Relaxed structures from a DFT study of the Frank partial of interstitial type in ZnSe (F-43m)

They can include metastable forms and reference structures, such as a clean host or a free molecule. Learned potentials proposed many of the starting structures, and made any amorphous part.

A clean dipole's atoms and cell (156 Se and 156 Zn atoms), relaxed in r2SCAN:
312
Lattice="20.814 -21.2016 0.1472 21.0292 21.2016 -0.0951 0 0 8.0139" pbc="T T T"
Zn 5.419 -4.411 0.042
Se 24.297 6.128 0.04
Se 17.222 6.221 0.041
Se 10.201 6.84 0.001
Zn 19.582 6.943 0.038
Zn 26.609 7.028 0.025
Zn 12.58 7.412 0.032
Zn 33.324 8.115 0
Se 19.601 9.396 0.005
Se 26.642 9.519 0.002
Se 12.544 9.885 0.024
Zn 21.94 10.17 0
Zn 14.934 10.432 0.006
Zn 28.841 10.7 0.003
Se 21.934 12.618 -0.035
Se 14.922 12.876 -0.026
Zn 17.291 13.501 -0.039
Zn 24.242 13.451 -0.029
Se 12.403 -10.615 0.119
Se 26.334 -10.488 0.115
Se 19.329 -10.149 0.112
Zn 28.731 -9.964 0.144
Zn 14.629 -9.492 0.119
Zn 21.674 -9.388 0.111
Se 7.912 -8.041 0.094
Se 28.695 -7.482 0.148
Se 14.689 -7.006 0.147
Se 21.717 -6.936 0.128
Zn 24.087 -6.234 0.132
Zn 17.006 -6.107 0.138
Zn 33.485 -4.145 0.086
Se 24.149 -3.762 0.139
Zn 19.421 -2.841 0.14
Se 19.525 -0.378 0.132
Zn 31.878 0.045 0.138
Zn 21.882 0.389 0.136
Se 21.926 2.854 0.084
Se 28.997 2.872 0.076
Se 14.821 3.023 0.056
Zn 24.278 3.656 0.084
Zn 17.184 3.753 0.069
Zn 31.075 -6.936 0.17
Zn 10.103 -6.805 0.154
Se 31.056 -4.445 0.195
Se 17.061 -3.637 0.155
Zn 26.526 -3.055 0.152
Zn 12.356 -2.902 0.197
Se 26.585 -0.539 0.166
Se 12.544 -0.319 0.17
Zn 28.925 0.265 0.183
Zn 14.85 0.517 0.163
Se 10.2 -4.329 0.31
Se 6.167 1.205 1.597
Zn 32.551 1.684 1.732
Se 8.593 -1.531 1.785
Zn 3.945 2.064 1.824
Se 22.913 19.13 1.835
Zn 20.657 19.996 1.841
Zn 6.221 -1.165 1.899
Zn 34.878 -1.15 1.936
Zn 39.176 2.098 1.943
Zn 6.624 4.932 1.87
Se 20.73 15.864 1.919
Zn 23.024 16.69 1.928
Se 20.402 -19.97 2.031
Se 37.108 -2.018 1.992
Se 34.949 1.253 1.984
Se 11.318 3.31 1.983
Zn 13.691 3.97 2.046
Se 32.346 4.05 2.014
Zn 34.581 5.096 1.99
Se 20.766 6.131 2.045
Se 27.807 6.239 2.027
Se 13.697 6.456 2.039
Zn 23.109 6.928 2.041
Zn 16.07 7.095 2.04
Zn 29.95 7.547 1.968
Zn 9.075 7.804 2
Se 23.13 9.388 2.006
Se 16.073 9.552 2.014
Se 30.051 10.022 1.996
Zn 18.437 10.225 2.005
Zn 25.441 10.269 2.003
Zn 11.418 10.832 2.025
Se 18.435 12.668 1.968
Se 25.457 12.73 1.978
Zn 20.767 13.424 1.964
Zn 13.789 13.743 1.976
Zn 27.704 13.768 2.002
Se 18.135 -16.663 2.074
Se 25.02 -16.739 2.061
Zn 20.432 -15.844 2.072
Se 27.467 -13.827 2.084
Se 13.538 -13.676 2.101
Se 20.457 -13.407 2.092
Zn 15.799 -12.681 2.099
Zn 22.796 -12.669 2.089
Se 15.833 -10.225 2.122
Se 22.822 -10.229 2.114
Zn 11.2 -9.944 2.119
Zn 25.199 -9.601 2.121
Zn 18.15 -9.359 2.119
Se 25.207 -7.139 2.137
Se 18.195 -6.9 2.139
Zn 20.545 -6.115 2.134
Se 6.687 -4.996 2.066
Se 34.621 -5.031 2.074
Zn 36.991 -4.436 2.063
Se 20.611 -3.656 2.142
Zn 22.983 -2.911 2.144
Se 23.073 -0.442 2.139
Zn 18.35 0.452 2.133
Zn 11.468 0.772 2.088
Se 25.47 2.827 2.092
Se 18.37 2.918 2.078
Zn 20.733 3.671 2.082
Zn 27.796 3.712 2.072
Se 29.848 -10.916 2.151
Se 32.189 -7.894 2.174
Se 11.309 -7.47 2.156
Zn 27.586 -6.532 2.152
Zn 13.492 -6.236 2.153
Se 27.594 -4.044 2.162
Se 13.539 -3.717 2.194
Zn 29.985 -3.49 2.231
Zn 15.876 -2.812 2.161
Se 16.009 -0.334 2.163
Zn 25.432 0.343 2.169
Se 29.849 -0.958 2.283
Zn 8.88 -3.856 2.384
Se 9.352 0.237 3.157
Zn 31.84 -0.093 3.421
Zn 7.42 1.714 3.562
Se 2.887 1.216 3.825
Se 5.197 -2.009 3.902
Se 33.592 -1.765 3.911
Zn 2.931 -1.206 3.929
Se 7.783 4.08 3.869
Se 17.289 15.931 3.927
Se 24.183 15.888 3.939
Zn 19.605 16.698 3.921
Se 19.605 19.139 3.854
Zn 21.462 -19.109 4.028
Zn 5.416 -4.408 4.049
Zn 38.168 -1.192 4.005
Se 38.195 1.232 3.981
Zn 35.944 2.031 4.029
Zn 10.234 4.343 3.97
Se 35.782 4.448 3.997
Zn 31.019 4.486 4.021
Se 24.301 6.127 4.045
Se 17.222 6.221 4.047
Se 10.201 6.84 4.007
Zn 19.582 6.943 4.045
Zn 26.614 7.028 4.03
Se 31.128 6.953 4
Zn 12.58 7.412 4.038
Zn 33.33 8.14 4.007
Se 19.601 9.396 4.011
Se 26.645 9.517 4.008
Se 12.544 9.886 4.028
Zn 21.939 10.171 4.007
Zn 14.934 10.433 4.015
Zn 28.852 10.683 4.004
Se 21.933 12.619 3.971
Se 14.922 12.877 3.985
Zn 17.291 13.5 3.97
Zn 24.241 13.451 3.977
Se 21.56 -16.673 4.072
Zn 17.014 -15.851 4.087
Zn 23.884 -15.921 4.066
Se 23.94 -13.496 4.091
Se 16.995 -13.419 4.102
Zn 26.332 -12.942 4.091
Zn 19.308 -12.593 4.1
Se 12.401 -10.598 4.126
Se 26.333 -10.49 4.124
Se 19.33 -10.148 4.121
Zn 14.63 -9.486 4.127
Zn 21.675 -9.387 4.12
Se 7.917 -8.053 4.099
Se 21.718 -6.935 4.137
Zn 24.088 -6.232 4.143
Zn 17.006 -6.105 4.144
Zn 33.476 -4.168 4.061
Zn 19.422 -2.84 4.145
Se 19.527 -0.377 4.136
Zn 21.884 0.389 4.135
Se 21.927 2.854 4.089
Se 29.009 2.894 4.08
Se 14.821 3.023 4.063
Zn 24.279 3.654 4.091
Zn 17.184 3.753 4.076
Zn 28.73 -9.966 4.155
Se 28.693 -7.485 4.159
Se 14.689 -7.002 4.154
Zn 31.074 -6.945 4.19
Zn 10.105 -6.81 4.161
Se 31.053 -4.456 4.23
Se 24.152 -3.76 4.151
Se 17.061 -3.636 4.161
Zn 26.53 -3.048 4.169
Zn 12.357 -2.903 4.204
Se 26.577 -0.53 4.201
Se 12.546 -0.32 4.177
Zn 14.851 0.517 4.171
Se 10.202 -4.333 4.318
Zn 28.915 0.289 4.276
Zn 32.586 1.728 4.796
Se 6.16 1.206 5.602
Se 8.587 -1.533 5.789
Zn 3.935 2.062 5.826
Se 22.925 19.127 5.844
Zn 6.215 -1.165 5.906
Zn 34.795 -1.158 5.932
Zn 6.621 4.93 5.877
Se 20.734 15.862 5.929
Zn 23.028 16.688 5.936
Zn 20.672 19.994 5.853
Se 20.439 -19.974 6.048
Se 37.049 -2.003 5.992
Se 34.733 1.233 5.956
Zn 39.231 2.109 5.977
Se 11.317 3.309 5.99
Se 32.326 3.882 5.962
Zn 34.508 5.069 5.971
Se 27.804 6.242 6.038
Se 13.696 6.456 6.046
Zn 23.11 6.928 6.045
Zn 16.07 7.093 6.047
Zn 29.937 7.567 6.02
Zn 9.074 7.8 6.007
Se 23.13 9.388 6.012
Se 16.074 9.55 6.02
Se 30.047 10.036 6.018
Zn 18.437 10.223 6.012
Zn 25.442 10.269 6.009
Zn 11.42 10.824 6.033
Se 18.437 12.665 5.975
Se 25.457 12.73 5.984
Zn 20.768 13.423 5.972
Zn 13.788 13.758 5.985
Zn 27.705 13.765 6.003
Se 18.154 -16.656 6.087
Se 25.016 -16.742 6.066
Zn 20.448 -15.835 6.081
Se 27.466 -13.829 6.091
Se 13.521 -13.697 6.101
Se 20.467 -13.399 6.1
Zn 15.786 -12.696 6.105
Zn 22.806 -12.657 6.097
Se 15.827 -10.236 6.127
Se 22.836 -10.215 6.121
Zn 11.201 -9.942 6.135
Zn 25.214 -9.576 6.128
Zn 18.144 -9.364 6.126
Se 25.24 -7.108 6.144
Se 18.19 -6.905 6.146
Zn 20.54 -6.118 6.14
Se 6.686 -4.998 6.069
Se 34.601 -5.013 6.084
Zn 36.972 -4.426 6.068
Se 20.605 -3.659 6.149
Se 23.052 -0.445 6.149
Zn 18.354 0.452 6.139
Zn 11.467 0.771 6.093
Se 25.468 2.828 6.101
Se 18.371 2.918 6.085
Zn 20.734 3.67 6.089
Zn 27.797 3.713 6.078
Zn 13.69 3.971 6.053
Se 20.767 6.13 6.052
Se 29.849 -10.921 6.159
Se 32.193 -7.905 6.184
Se 11.309 -7.468 6.166
Zn 27.623 -6.475 6.16
Zn 13.493 -6.235 6.162
Se 27.672 -3.967 6.169
Se 13.54 -3.716 6.202
Zn 30.058 -3.299 6.236
Zn 22.974 -2.915 6.151
Zn 15.878 -2.811 6.168
Se 16.011 -0.333 6.17
Zn 25.399 0.344 6.179
Se 30.189 -0.716 6.275
Zn 8.879 -3.857 6.389
Se 9.349 0.236 7.159
Zn 7.417 1.714 7.566
Se 2.897 1.214 7.84
Se 5.2 -2.012 7.912
Zn 2.935 -1.207 7.942
Se 38.132 1.244 7.945
Zn 35.862 2.065 7.937
Se 7.782 4.079 7.875
Se 17.287 15.931 7.923
Se 24.185 15.887 7.948
Zn 19.6 16.703 7.923
Se 19.593 19.145 7.851
Se 33.611 -1.743 7.968
Zn 38.153 -1.183 7.986
Zn 10.234 4.343 7.977
Zn 31.049 4.334 8
Se 35.757 4.471 7.974
Se 31.154 6.863 7.987
Zn 21.476 -19.108 8.051
Se 21.565 -16.672 8.084
Zn 17.002 -15.852 8.084
Zn 23.888 -15.92 8.074
Se 23.941 -13.495 8.098
Se 16.992 -13.419 8.106
Zn 26.333 -12.941 8.097
Zn 19.306 -12.594 8.104

A clean dipole's atoms and cell (156 Se and 156 Zn atoms), relaxed in r2SCAN:
312
Lattice="20.8144 -21.2001 0.1828 21.0315 21.2001 0.1361 0 0 8.0139" pbc="T T T"
Se 8.499 -8.05 0.125
Zn 6.001 -4.414 0.077
Zn 20.167 6.935 0.147
Se 20.187 9.388 0.146
Zn 15.52 10.42 0.108
Se 15.51 12.863 0.108
Zn 17.877 13.491 0.14
Se 17.875 15.921 0.142
Zn 17.588 -15.859 0.165
Se 17.577 -13.426 0.169
Zn 12.882 -13.079 0.164
Se 12.987 -10.612 0.174
Se 19.915 -10.154 0.177
Zn 15.216 -9.494 0.18
Se 15.275 -7.01 0.2
Se 22.305 -6.94 0.183
Zn 10.69 -6.812 0.199
Zn 17.593 -6.112 0.191
Se 17.649 -3.642 0.203
Zn 12.942 -2.908 0.244
Zn 20.01 -2.847 0.183
Se 20.115 -0.384 0.17
Se 13.129 -0.326 0.216
Zn 15.435 0.509 0.21
Zn 27.194 7.027 0.219
Se 27.229 9.516 0.22
Zn 22.525 10.164 0.176
Se 22.52 12.612 0.173
Zn 24.827 13.446 0.205
Se 24.77 15.882 0.188
Zn 20.188 16.692 0.157
Zn 34.071 -4.175 0.299
Zn 38.747 -1.196 0.328
Se 38.736 1.23 0.306
Zn 36.472 2.034 0.289
Zn 31.612 4.406 0.265
Se 36.352 4.448 0.307
Se 31.727 6.901 0.291
Zn 29.433 10.688 0.266
Se 10.786 -4.335 0.354
Se 34.197 -1.775 0.381
Zn 32.461 -0.007 0.575
Se 6.743 1.2 1.642
Se 9.174 -1.536 1.828
Zn 6.801 -1.17 1.943
Zn 4.52 2.057 1.871
Zn 7.205 4.924 1.914
Se 2.473 -2.078 1.976
Se 11.902 3.303 2.029
Se 4.786 4.455 1.959
Zn 9.658 7.793 2.042
Se 20.997 -19.976 2.13
Se 7.271 -5 2.099
Zn 30.615 -3.398 2.132
Se 30.631 -0.834 2.069
Zn 26.01 0.337 2.133
Zn 12.052 0.765 2.133
Se 18.956 2.91 2.138
Zn 14.275 3.962 2.096
Se 14.281 6.447 2.092
Zn 16.655 7.083 2.121
Se 16.66 9.54 2.115
Zn 19.023 10.215 2.146
Zn 12.004 10.817 2.063
Se 19.023 12.657 2.146
Zn 14.376 13.735 2.108
Zn 16.754 16.76 2.143
Zn 21.25 19.987 2.129
Se 18.726 -16.665 2.169
Zn 21.022 -15.845 2.159
Se 28.05 -13.834 2.159
Se 14.113 -13.691 2.168
Se 21.046 -13.408 2.167
Zn 16.377 -12.693 2.173
Zn 23.385 -12.668 2.163
Se 30.433 -10.926 2.224
Se 16.416 -10.236 2.183
Se 23.415 -10.226 2.179
Zn 11.786 -9.947 2.177
Zn 25.793 -9.592 2.185
Zn 18.733 -9.367 2.182
Se 32.778 -7.91 2.222
Se 11.895 -7.473 2.204
Se 25.812 -7.127 2.189
Se 18.78 -6.908 2.193
Zn 28.194 -6.506 2.203
Zn 14.079 -6.241 2.205
Zn 21.13 -6.122 2.187
Se 28.226 -4.006 2.178
Se 14.126 -3.722 2.242
Se 21.197 -3.663 2.186
Zn 23.568 -2.918 2.176
Zn 16.464 -2.818 2.209
Se 23.655 -0.448 2.156
Se 16.597 -0.341 2.208
Zn 18.94 0.444 2.175
Se 26.051 2.822 2.169
Zn 21.318 3.663 2.152
Zn 28.372 3.716 2.203
Se 21.352 6.123 2.153
Se 28.389 6.241 2.225
Zn 23.694 6.922 2.18
Se 23.716 9.382 2.183
Zn 26.027 10.265 2.22
Se 26.043 12.726 2.214
Zn 21.353 13.416 2.173
Se 21.318 15.855 2.164
Zn 23.612 16.683 2.184
Se 35.2 -5.038 2.305
Se 37.666 -2.018 2.334
Se 35.397 1.228 2.299
Zn 39.781 2.096 2.306
Se 32.92 3.96 2.283
Zn 35.129 5.077 2.312
Zn 30.529 7.554 2.288
Se 30.636 10.026 2.273
Zn 28.291 13.762 2.261
Zn 9.465 -3.861 2.426
Zn 35.421 -1.171 2.389
Se 9.932 0.233 3.198
Zn 33.141 1.722 3.179
Zn 7.999 1.709 3.605
Se 5.781 -2.015 3.947
Se 3.47 1.21 3.878
Se 8.366 4.073 3.912
Zn 3.515 -1.212 3.978
Zn 10.817 4.335 4.016
Zn 22.046 -19.114 4.13
Zn 24.468 -15.926 4.148
Se 8.499 -8.05 4.132
Zn 6.001 -4.414 4.084
Se 27.182 -0.537 4.129
Zn 29.52 0.288 4.104
Se 15.405 3.015 4.113
Zn 17.769 3.744 4.137
Se 17.807 6.212 4.129
Se 10.785 6.832 4.052
Zn 13.164 7.402 4.089
Se 13.129 9.875 4.074
Zn 15.52 10.42 4.115
Se 15.51 12.863 4.115
Zn 17.877 13.491 4.147
Se 17.875 15.921 4.149
Se 20.186 19.134 4.135
Se 22.144 -16.678 4.161
Zn 17.589 -15.859 4.172
Se 24.524 -13.501 4.165
Se 17.577 -13.426 4.176
Zn 12.882 -13.079 4.171
Zn 26.916 -12.947 4.164
Zn 19.89 -12.599 4.172
Se 12.987 -10.611 4.181
Se 26.918 -10.495 4.189
Se 19.915 -10.154 4.184
Zn 29.315 -9.972 4.223
Zn 15.216 -9.494 4.187
Zn 22.261 -9.393 4.183
Se 29.279 -7.49 4.212
Se 15.275 -7.01 4.207
Zn 31.661 -6.951 4.214
Se 22.305 -6.94 4.19
Zn 10.69 -6.812 4.206
Zn 24.676 -6.237 4.191
Zn 17.593 -6.112 4.198
Se 31.643 -4.462 4.159
Se 24.742 -3.765 4.181
Se 17.649 -3.642 4.21
Zn 27.119 -3.052 4.177
Zn 20.01 -2.847 4.19
Se 20.115 -0.384 4.177
Se 13.129 -0.327 4.223
Zn 22.473 0.382 4.162
Zn 15.436 0.509 4.217
Se 22.51 2.847 4.157
Se 29.579 2.89 4.204
Zn 24.861 3.65 4.172
Se 24.884 6.122 4.186
Zn 20.167 6.935 4.153
Zn 27.195 7.027 4.226
Se 20.187 9.388 4.153
Se 27.229 9.516 4.227
Zn 22.525 10.164 4.183
Se 22.52 12.612 4.18
Zn 24.827 13.446 4.212
Se 24.77 15.882 4.195
Zn 20.188 16.692 4.163
Zn 34.071 -4.175 4.307
Zn 12.942 -2.908 4.251
Zn 38.747 -1.196 4.334
Se 38.737 1.23 4.312
Zn 36.475 2.032 4.292
Zn 31.61 4.411 4.271
Se 36.353 4.447 4.312
Se 31.726 6.904 4.297
Zn 29.433 10.687 4.274
Se 10.786 -4.335 4.361
Se 34.196 -1.775 4.39
Zn 32.461 -0.009 4.608
Se 6.743 1.2 5.648
Se 9.174 -1.537 5.835
Zn 6.802 -1.17 5.949
Zn 4.52 2.057 5.877
Zn 7.205 4.924 5.921
Se 2.473 -2.078 5.983
Se 11.901 3.302 6.036
Se 4.786 4.455 5.966
Zn 9.658 7.794 6.05
Se 20.995 -19.976 6.137
Se 7.271 -5.001 6.106
Zn 30.612 -3.405 6.138
Se 30.619 -0.843 6.075
Zn 26.011 0.337 6.14
Zn 12.052 0.764 6.141
Se 18.956 2.91 6.145
Zn 14.275 3.962 6.103
Se 14.281 6.447 6.099
Zn 16.655 7.083 6.128
Se 16.66 9.54 6.122
Zn 12.004 10.818 6.07
Zn 14.376 13.734 6.115
Zn 21.249 19.987 6.136
Se 18.726 -16.666 6.176
Zn 21.021 -15.845 6.166
Se 28.05 -13.834 6.166
Se 14.114 -13.69 6.175
Se 21.046 -13.408 6.174
Zn 16.378 -12.693 6.18
Zn 23.384 -12.668 6.17
Se 30.433 -10.925 6.231
Se 16.416 -10.236 6.19
Se 23.414 -10.227 6.186
Zn 11.786 -9.947 6.184
Zn 25.793 -9.593 6.192
Zn 18.733 -9.367 6.188
Se 32.778 -7.91 6.229
Se 11.895 -7.473 6.211
Se 25.811 -7.128 6.196
Se 18.78 -6.908 6.2
Zn 28.192 -6.508 6.21
Zn 14.079 -6.241 6.212
Zn 21.131 -6.122 6.194
Se 28.223 -4.008 6.185
Se 14.126 -3.722 6.249
Se 21.198 -3.663 6.193
Zn 23.569 -2.918 6.183
Zn 16.464 -2.818 6.216
Se 23.656 -0.448 6.163
Se 16.597 -0.341 6.215
Zn 18.94 0.444 6.182
Se 26.051 2.822 6.176
Zn 21.318 3.663 6.159
Zn 28.372 3.716 6.21
Se 21.351 6.123 6.16
Se 28.389 6.241 6.232
Zn 23.694 6.922 6.187
Se 23.716 9.382 6.19
Zn 19.023 10.215 6.153
Zn 26.026 10.265 6.227
Se 19.023 12.657 6.153
Se 26.043 12.726 6.22
Zn 21.353 13.416 6.18
Se 21.318 15.855 6.171
Zn 23.611 16.683 6.191
Zn 16.755 16.76 6.15
Se 35.201 -5.038 6.312
Se 37.668 -2.019 6.34
Se 35.406 1.228 6.305
Zn 39.778 2.096 6.314
Se 32.921 3.967 6.288
Zn 35.132 5.078 6.318
Zn 30.529 7.554 6.297
Se 30.636 10.025 6.281
Zn 28.291 13.762 6.268
Zn 9.464 -3.862 6.433
Zn 35.424 -1.171 6.395
Se 9.932 0.232 7.205
Zn 33.14 1.719 7.153
Zn 7.999 1.708 7.613
Se 3.47 1.21 7.885
Se 8.366 4.073 7.919
Se 5.782 -2.015 7.954
Zn 3.516 -1.212 7.984
Zn 10.817 4.335 8.023
Zn 22.047 -19.114 8.136
Se 27.182 -0.537 8.137
Zn 29.52 0.287 8.114
Se 15.405 3.015 8.12
Zn 17.769 3.744 8.143
Se 17.807 6.212 8.135
Se 10.785 6.832 8.059
Zn 13.164 7.402 8.096
Se 13.129 9.875 8.08
Se 20.186 19.135 8.142
Se 22.144 -16.678 8.167
Zn 24.468 -15.926 8.155
Se 24.524 -13.501 8.171
Zn 26.916 -12.947 8.171
Zn 19.89 -12.599 8.179
Se 26.918 -10.495 8.196
Zn 29.315 -9.972 8.23
Zn 22.261 -9.393 8.19
Se 29.28 -7.49 8.219
Zn 31.661 -6.95 8.222
Zn 24.676 -6.237 8.199
Se 31.643 -4.462 8.166
Se 24.741 -3.765 8.188
Zn 27.119 -3.053 8.184
Zn 22.473 0.382 8.168
Se 22.51 2.847 8.164
Se 29.579 2.889 8.21
Zn 24.861 3.65 8.179
Se 24.884 6.122 8.193
